Relaxed structures: amorphous Hf66Zr20Lu14 oxide

A learned potential made each cell by melting and quenching, and DFT then relaxed it at 0 K.

A cell of the glass, with its volume free (Hf22Lu4O64Zr7), relaxed in r2SCAN+rVV10:
97
Lattice="10.7065 0 0 0 10.7065 0 0 0 10.7065" pbc="T T T"
O 7.95 7.108 0.14
O 10.282 8.275 0.228
O 1.203 0.365 0.274
O 6.154 4.454 0.344
Zr 3.131 1.215 0.38
O 2.259 8.215 0.491
Hf 4.169 4.678 0.758
Hf 7.462 3.102 1.087
Lu 9.948 6.21 1.071
O 5.104 6.578 1.236
Zr 5.937 10.53 1.219
O 1.827 2.724 1.291
Zr 10.652 1.813 1.548
O 2.569 5.668 1.472
Zr 0.772 9.311 1.52
Hf 3.432 7.494 1.985
Hf 6.817 7.468 2.016
O 4.032 0.631 2.096
O 9.161 2.906 2.066
O 7.627 9.451 2.056
O 6.69 1.432 2.182
O 8.181 5.925 2.219
O 10.118 0.022 2.289
O 5.028 8.923 2.259
O 0.419 5.387 2.71
O 3.991 4.012 2.779
O 6.871 3.817 2.914
Zr 1.833 4.043 2.921
O 10.401 8.185 2.934
O 2.354 9.135 2.895
O 0.534 2.427 3.527
O 5.964 6.242 3.745
Zr 8.863 9.525 3.716
O 3.138 6.705 3.836
O 7.807 7.724 3.87
Hf 4.004 10.196 3.886
Hf 7.987 5.191 4.014
Hf 6.663 2.198 4.118
Lu 0.889 6.966 4.249
Hf 4.391 5.09 4.489
O 7.902 0.665 4.679
O 5.592 9.28 4.716
O 5.177 1.011 4.768
O 9.785 5.84 4.817
O 2.395 4.427 4.934
O 10.372 10.444 4.989
O 8.438 3.265 5.091
Zr 10.152 1.776 5.166
O 5.87 3.808 5.308
Hf 6.391 7.546 5.418
O 2.865 10.073 5.496
O 8.178 9.126 5.82
O 7.579 5.877 5.998
O 4.86 6.304 6.111
O 0.182 7.853 6.1
O 1.007 2.269 6.156
Hf 6.497 10.526 6.232
Hf 9.521 6.414 6.739
Hf 9.997 9.551 6.81
Hf 7.33 3.879 6.883
Hf 1.809 3.963 6.925
O 6.003 8.612 7.035
O 6.744 1.811 7.177
O 0 4.933 7.24
O 9.797 0.855 7.33
Hf 2.889 10.117 7.441
O 3.727 3.626 7.483
O 2.414 5.924 7.504
O 4.835 0.066 7.566
Hf 4.358 5.59 7.944
O 8.763 3.034 7.983
O 0.953 9.895 8.008
O 9.254 8.054 8.131
O 8.44 5.437 8.253
O 7.353 10.19 8.302
O 6.012 4.287 8.368
O 3.469 8.526 8.489
Lu 4.887 2.109 8.564
O 1.052 3.037 8.664
O 2.688 1.001 8.812
Hf 8.231 1.26 8.806
O 5.765 6.949 8.949
Hf 5.443 9.062 8.878
Hf 0.592 1.045 8.974
Hf 10.074 4.134 9.144
Lu 1.93 6.992 9.416
Hf 7.098 5.637 9.74
O 9.534 10.59 9.698
O 3.567 5.659 9.801
Hf 8.631 8.84 9.855
O 0.33 5.693 9.984
O 6.93 1.774 10.236
O 9.96 2.224 10.179
O 4.682 0.033 10.27
O 4.105 2.841 10.492
O 6.651 9.144 10.52
O 8.68 4.485 10.661

A cell of the glass, with its volume free (Hf22Lu6O65Zr6), relaxed in r2SCAN+rVV10:
99
Lattice="10.7681 0 0 0 10.7681 0 0 0 10.7681" pbc="T T T"
O 9.827 1.183 0.001
O 1.593 2.212 0.107
Hf 0.926 0.287 0.204
Hf 8.538 2.75 0.246
Zr 5.482 4.161 0.341
O 1.397 5.013 0.285
O 10.209 9.569 0.253
O 2.2 7.944 0.377
O 6.219 7.636 0.455
O 7.673 10.265 0.498
O 6.593 2.336 0.615
O 2.787 10.613 0.685
Zr 7.772 6.298 0.933
Hf 3.391 1.714 1.155
Hf 2.744 6.218 1.175
O 9.779 6.653 1.185
O 5.093 0.496 1.475
Zr 5.943 9.334 1.525
Hf 10.644 4.929 1.643
O 8.573 4.349 1.739
O 6.165 5.253 1.813
Hf 9.148 10.472 1.995
O 8.446 1.764 2.197
O 4.656 3.092 2.168
O 0.445 0.225 2.27
O 10.685 3.138 2.587
O 1.183 6.085 2.608
Hf 6.302 1.702 2.661
O 7.56 7.332 2.72
O 2.476 2.027 2.976
O 3.585 6.061 2.981
O 4.99 8.556 3.091
O 9.633 8.796 3.076
O 7.184 10.459 3.075
Lu 5.63 6.442 3.479
Hf 8.796 3.381 3.577
Hf 0.619 1.66 3.702
O 2.15 8.597 3.937
O 6.951 3.08 4.003
O 9.619 5.181 4.021
O 9.61 0.314 4.155
O 4.951 1.372 4.225
Hf 3.756 3.279 4.235
Zr 8.865 7.096 4.335
Hf 2.103 6.497 4.399
Zr 0.343 9.385 4.452
O 1.987 4.269 4.669
O 5.011 4.711 4.804
O 0.164 7.319 4.869
Lu 3.977 9.095 4.966
Hf 7.856 10.271 5.03
O 7.073 6.422 5.09
O 1.33 0.574 5.194
O 9.928 2.686 5.216
O 5.945 9.841 5.59
O 3.771 7.113 5.7
O 8.969 8.77 5.652
Lu 0.056 4.579 5.89
O 7.451 1.126 6.142
O 3.852 2.563 6.143
Hf 5.214 0.911 6.207
Hf 6.312 5.094 6.381
O 1.533 6.125 6.454
O 0.878 9.262 6.47
O 9.393 6.122 6.593
O 3.523 10.56 6.672
O 7.716 3.896 7.112
Hf 1.526 0.301 7.2
Hf 8.852 2.165 7.231
Hf 0.054 7.533 7.174
O 4.678 4.839 7.594
Hf 3.2 6.385 7.644
O 10.158 0.659 7.762
O 10.224 3.622 7.824
O 6.929 6.359 7.806
O 5.309 1.675 8.062
O 1.918 2.151 8.108
Hf 3.758 3.067 8.117
O 2.412 4.651 8.54
Hf 8.654 5.411 8.512
O 1.821 7.678 8.543
O 4.354 7.783 8.541
O 9.915 8.741 8.558
O 7.274 10 8.627
O 10.596 6.05 8.762
O 8.072 1.776 9.103
Lu 6.459 8.051 9.095
O 1.677 10.305 9.144
Hf 9.078 10.409 9.318
Zr 0.907 3.687 9.407
Hf 3.125 8.981 9.708
Lu 6.079 0.765 9.85
O 8.366 6.991 9.832
O 7.304 4.554 10.133
O 4.212 2.61 10.201
O 4.999 9.655 10.223
Lu 10.75 7.579 10.263
O 9.932 4.081 10.424
O 4.092 5.508 10.696

A cell of the glass, with its volume free (Hf23Lu4O66Zr7), relaxed in r2SCAN+rVV10:
100
Lattice="10.7449 0 0 0 10.7449 0 0 0 10.7449" pbc="T T T"
O 1.432 2.202 0.03
Zr 3.189 6.708 0.132
Zr 7.032 7.09 0.135
Lu 7.727 0.371 0.287
O 9.983 3.974 0.516
Hf 10.345 5.99 0.524
O 1.013 10.122 0.519
Zr 5.245 3.624 0.751
O 3.464 4.89 0.821
O 6.242 5.376 0.82
Hf 2.569 0.843 0.943
O 9.539 1.255 0.976
O 9.082 9.449 1.066
O 4.303 10.131 1.259
O 3.672 2.367 1.65
O 8.606 6.177 1.647
O 1.175 5.516 1.73
O 2.896 7.874 1.672
O 10.684 7.755 1.751
O 7.263 3.124 1.969
O 6.848 8.13 1.987
Hf 9.309 2.915 2.054
Hf 10.493 10.526 2.074
O 6.787 0.334 2.252
Hf 2.529 4.033 2.501
O 0.66 3.126 2.721
Hf 8.778 7.953 2.79
O 1.647 0.438 2.89
O 4.893 4.112 2.856
Hf 5.581 9.608 2.867
Lu 7.029 5.142 2.987
Hf 1.577 7.213 2.959
Lu 5.814 2.072 3.395
O 9.676 1.207 3.457
O 4.49 0.464 3.748
O 2.76 5.746 3.732
O 9.79 9.456 3.689
O 8.943 3.888 3.888
O 5.612 6.43 3.935
O 8.129 6.64 4.338
O 10.639 6.899 4.258
O 7.276 9.288 4.32
O 1.65 8.754 4.365
Zr 0.485 2.145 4.473
O 2.92 3.287 4.462
O 4.592 8.79 4.496
Hf 2.898 10.36 4.563
O 7.198 1.443 4.842
Zr 4.415 4.993 4.767
Hf 8.654 0.033 4.924
O 6.307 3.887 4.905
Hf 9.8 5.241 5.096
Hf 6.431 7.68 5.306
O 1.868 1.152 5.532
O 0.571 3.871 5.541
O 9.588 1.854 5.939
Hf 0.287 8.173 5.884
Hf 7.678 2.976 6.088
O 10.258 10.015 6.133
O 5.031 6.5 6.36
O 3.035 9.851 6.527
Hf 2.374 3.087 6.583
O 3.908 4.316 6.643
O 8.477 4.824 6.624
O 2.015 7.386 6.613
O 10.561 6.205 6.681
O 8.015 0.203 6.947
O 8.087 7.854 6.854
O 5.717 8.819 6.995
Hf 3.843 8.054 7.172
O 3.689 1.755 7.44
O 6.442 3.063 7.631
Hf 9.999 0.683 7.754
O 1.079 1.818 7.912
Zr 7.326 9.469 8.048
Hf 2.497 0.215 8.134
Lu 5.282 5.15 8.101
Hf 8.925 6.418 8.083
O 1.645 4.241 8.195
Zr 1.319 6.246 8.222
O 10.528 7.925 8.15
O 3.441 6.458 8.638
O 0.727 10.207 8.647
O 5.848 0.05 8.7
Hf 5.228 1.965 8.773
O 9.416 2.247 8.866
O 7.033 6.219 8.906
O 3.372 9.081 8.885
O 10.337 5.267 9.208
O 9.026 10.202 9.208
Hf 0.287 3.187 9.469
O 4.628 3.749 9.551
O 3.562 0.678 9.848
Hf 10.506 8.979 10.011
O 9.056 7.338 10.083
O 6.848 9.137 10.135
Hf 4.823 9.64 10.15
O 1.204 7.097 10.16
O 6.102 1.89 10.626
O 4.968 7.608 10.555

A cell of the glass, with its volume free (Hf22Lu4O64Zr7), relaxed in r2SCAN+rVV10:
97
Lattice="10.6052 0 0 0 10.6052 0 0 0 10.6052" pbc="T T T"
Lu 3.939 0.123 0.214
Hf 6.823 2.765 0.303
Hf 9.994 4.185 0.264
O 0.739 2.613 0.405
Hf 3.779 3.922 0.361
Hf 9.086 10.467 0.37
Lu 9.273 7.368 1.159
O 5.197 9.121 1.238
O 7.433 1.021 1.372
O 8.557 3.218 1.39
O 0.883 7.232 1.385
O 2.706 9.33 1.388
O 5.665 3.826 1.543
O 3.575 5.535 1.534
O 6.375 6.787 1.579
O 10.462 9.435 1.558
O 7.974 8.981 1.651
O 0.899 4.602 1.827
O 3.048 2.849 1.934
O 10.056 1.145 2.112
O 9.099 5.603 2.205
O 4.639 0.637 2.433
Hf 1.026 2.613 2.401
Hf 6.508 10.051 2.387
Hf 1.946 6.176 2.549
Hf 5.271 5.741 2.73
O 1.911 0.846 3.091
Zr 8.489 1.988 3.159
Hf 3.547 9.185 3.2
O 3.799 7.157 3.343
Hf 0.322 10.206 3.326
Hf 3.738 2.076 3.667
O 10.104 3.408 3.729
O 7.368 0.49 3.982
Hf 8.765 5.052 4.022
O 1.676 8.752 3.967
O 5.512 9.164 3.964
O 4.406 4.302 4.102
O 7.491 3.432 4.157
O 2.01 3.002 4.444
O 6.725 5.795 4.386
O 1.305 6.099 4.491
O 9.713 9.173 4.605
O 9.986 1.063 4.705
O 3.57 0.167 4.849
O 5.397 2.086 4.868
O 9.196 6.664 5.075
Zr 5.75 0.13 5.269
Zr 0.308 7.692 5.488
Zr 5.976 4.014 5.57
Lu 2.859 4.867 5.582
Hf 0.282 2.8 5.651
Lu 7.24 7.343 6.106
O 9.209 3.66 6.223
O 6.969 9.548 6.263
Hf 9.451 10.424 6.337
O 0.888 9.703 6.453
Hf 2.769 10.353 6.643
O 4.224 3.563 6.7
O 3.831 8.731 6.695
O 1.302 4.085 6.799
O 5.642 5.847 6.865
O 9.095 8.601 7.095
O 4.969 0.565 7.195
O 10.499 1.517 7.241
O 2.906 6.1 7.276
O 7.982 0.86 7.431
O 6.772 3.377 7.399
O 0.321 6.871 7.364
O 8.2 5.96 7.545
O 2.542 1.496 7.615
Hf 8.735 2.704 7.954
Zr 4.52 2.33 8.217
Hf 4.108 7.419 8.183
O 6.397 7.984 8.163
Hf 6.447 10.086 8.274
Hf 1.295 5.375 8.378
Zr 6.611 5.322 8.635
Hf 9.313 7.285 8.579
O 10.518 3.621 8.89
Hf 1.09 1.771 9.168
O 2.401 7.57 9.31
O 4.713 9.295 9.342
O 9.581 1.238 9.631
O 5.914 1.26 9.647
O 5.353 3.774 9.59
O 8.036 3.851 9.626
O 2.493 4.585 9.671
O 5.137 6.398 9.687
O 1.706 10.563 9.824
O 3.303 2.088 9.936
O 10.396 5.977 9.884
O 9.978 8.751 9.911
O 7.509 9.646 9.902
O 7.9 6.77 10.059
Hf 6.232 7.95 10.512
Zr 1.385 8.681 10.58

A cell of the glass, with its volume free (Hf22Lu6O67Zr7), relaxed in r2SCAN+rVV10:
102
Lattice="10.7835 0 0 0 10.7835 0 0 0 10.7835" pbc="T T T"
Hf 7.713 5.444 0.013
Hf 7.498 1.728 0.101
O 3.278 5.271 0.101
O 0.439 2.247 0.194
Lu 2.336 0.974 0.326
O 8.394 3.434 0.457
O 1.003 4.625 0.589
O 4.854 7.434 0.64
O 8.617 0.181 0.654
Lu 4.64 3.527 0.659
O 7.656 7.353 0.797
O 9.977 8.707 0.887
O 9.491 5.609 1.026
O 6.306 9.692 0.988
O 5.974 1.904 1.326
O 6.31 4.862 1.381
Zr 10.192 3.625 1.515
O 3.709 10.204 1.481
O 1.36 7.14 1.604
O 0.919 10.726 1.628
O 3.468 2.004 1.929
Hf 2.298 5.434 1.861
Hf 1.947 9.069 1.937
O 9.584 1.737 2.322
Hf 6.299 7.93 2.274
Hf 9.822 10.403 2.398
O 3.98 4.467 2.553
Lu 9.5 7.145 2.608
Zr 5.162 0.559 2.653
O 8.168 8.946 2.926
O 1.386 3.97 2.979
O 7.461 6.454 3.303
O 0.198 8.854 3.337
O 9.537 4.043 3.432
Zr 6.05 4.993 3.381
O 4.973 6.827 3.518
O 5.447 9.397 3.548
O 6.96 0.827 3.634
Hf 3.084 2.875 3.778
O 2.709 8.78 3.755
O 7.007 3.307 4.013
Hf 8.704 2.08 4.082
O 0.255 6.377 4.118
O 1.839 1.364 4.197
O 9.381 0.112 4.304
O 4.569 1.581 4.339
Hf 0.26 4.462 4.73
Lu 7.424 9.875 4.752
O 4.723 4.16 4.918
Hf 4.217 8.129 4.903
Hf 1.124 8.071 5.048
O 10.337 2.533 5.341
O 2.771 6.51 5.28
Hf 5.957 2.454 5.64
O 2.098 3.725 5.581
Zr 1.098 1.129 5.965
O 5.779 8.733 5.982
O 0.707 9.927 5.96
O 7.838 1.426 6.106
Hf 3.52 5.011 6.387
O 10.293 7.693 6.373
O 2.901 8.741 6.391
O 7.349 3.785 6.51
O 10.162 4.877 6.477
O 8.033 9.489 6.919
O 5.589 0.819 6.969
O 7.686 6.597 7.02
O 2.738 0.854 7.235
Lu 9.282 3.023 7.211
O 5.064 6.229 7.218
O 10.215 0.812 7.316
O 4.812 3.359 7.251
Hf 10.078 9.47 7.431
Hf 6.469 8.048 7.69
Hf 9.607 6.303 7.75
Hf 7.379 0.465 7.941
Zr 6.57 4.937 7.859
Zr 2.59 9.587 8.225
Hf 4.283 1.683 8.349
O 2.941 5.219 8.339
O 0.416 2.942 8.405
O 0.872 8.593 8.425
O 4.306 8.238 8.789
O 8.433 4.859 8.856
O 8.466 1.942 8.971
O 0.381 5.797 9.035
O 9.208 7.801 9.138
O 6.604 9.562 9.134
O 9.189 10.315 9.124
O 1.267 0.148 9.349
Hf 10.464 1.23 9.405
O 6.095 1.478 9.408
O 6.489 6.703 9.352
O 3.841 0.033 9.524
Hf 1.576 4.19 9.485
Hf 4.44 6.299 9.576
O 5.618 4.481 9.669
O 3.169 2.699 9.826
Lu 0.485 7.568 10.288
O 2.429 8.74 10.628
Zr 8.22 9.083 10.577
Hf 4.672 9.292 10.621

A cell of the glass, with its volume free (Hf23Lu4O66Zr7), relaxed in r2SCAN+rVV10:
100
Lattice="10.8022 0 0 0 10.8022 0 0 0 10.8022" pbc="T T T"
O 1.482 2.726 0.111
O 8.713 10.115 0.137
O 0.361 0.436 0.27
O 7.166 5.376 0.306
O 9.302 2.258 0.574
Hf 5.294 4.463 0.603
Hf 3.271 7.38 0.576
O 4.999 8.573 0.567
O 10.469 5.042 0.801
Hf 10.657 9.366 0.829
Hf 7.708 0.93 0.933
Hf 6.749 7.26 1.014
O 3.111 1.104 1.137
O 5.883 0.155 1.398
O 6.656 2.896 1.384
Lu 8.553 4.092 1.413
O 5.057 6.268 1.564
O 2.004 5.833 1.654
Hf 1.245 1.504 1.854
Hf 4.802 1.748 1.938
O 8.566 6.759 2.108
O 0.382 7.955 2.2
O 4.275 3.733 2.284
O 3.17 8.261 2.405
O 1.281 10.393 2.432
O 6.76 8.608 2.517
Zr 10.726 6.067 2.579
Zr 4.837 9.35 2.603
O 9.47 9.819 2.699
O 1.83 3.135 3.111
Hf 2.966 4.949 3.228
O 7.575 1.214 3.313
O 10.579 1.711 3.291
O 9.611 4.42 3.295
O 4.252 0.343 3.376
Hf 8.419 8.225 3.558
Zr 1.047 9.106 3.84
O 1.143 5.353 4.097
Hf 9.262 0.452 4.227
Hf 0.147 3.421 4.421
O 6.623 4.008 4.43
O 4.172 5.938 4.52
O 10.097 7.343 4.453
O 5.175 8.864 4.674
O 2.648 9.326 4.928
Hf 6.747 2.114 5.035
O 7.341 7.126 5.024
O 8.279 9.593 5.1
O 0.091 10.367 5.122
O 4.696 2.127 5.163
O 9.054 2.188 5.38
Hf 4.266 10.794 5.403
Hf 5.91 5.476 5.525
O 6.269 0.181 5.723
O 1.559 3.395 6.007
Zr 9.169 6.483 6.133
Lu 3.533 7.793 6.121
O 10.135 4.522 6.157
Hf 6.663 8.984 6.239
O 2.717 0.878 6.286
Zr 3.415 2.771 6.679
O 4.776 4.349 6.797
O 7.739 5.118 6.764
O 2.621 6.025 6.88
O 7.021 2.439 7.033
O 4.645 9.406 7.082
Lu 0.979 10.68 7.078
O 5.483 6.832 7.185
Hf 8.891 3.203 7.281
Hf 1.023 4.898 7.403
O 10.686 6.672 7.442
O 8.232 7.695 7.508
O 1.951 8.808 7.494
O 9.685 1.519 8.019
O 4.433 1.851 8.208
O 6.885 9.784 8.173
O 10.323 9.579 8.286
O 2.65 3.869 8.446
Hf 3.893 5.558 8.436
O 1.477 1.217 8.741
Lu 7.264 5.892 8.758
Hf 0.785 7.971 8.843
Hf 6.219 2.61 8.899
O 10.799 3.869 8.913
O 8.002 3.768 9.026
Zr 5.115 9.137 9.149
Hf 8.566 9.13 9.111
O 1.561 6.097 9.205
O 5.561 4.633 9.267
O 3.972 7.443 9.312
Hf 10.605 1.938 9.703
O 3.873 10.479 9.713
Hf 3.156 1.472 9.831
O 7.045 1.192 9.919
O 7.016 7.823 9.902
O 9.933 7.97 10.22
Zr 1.4 4.709 10.617
O 3.489 5.253 10.598
O 4.711 2.591 10.659
O 1.649 8.49 10.683
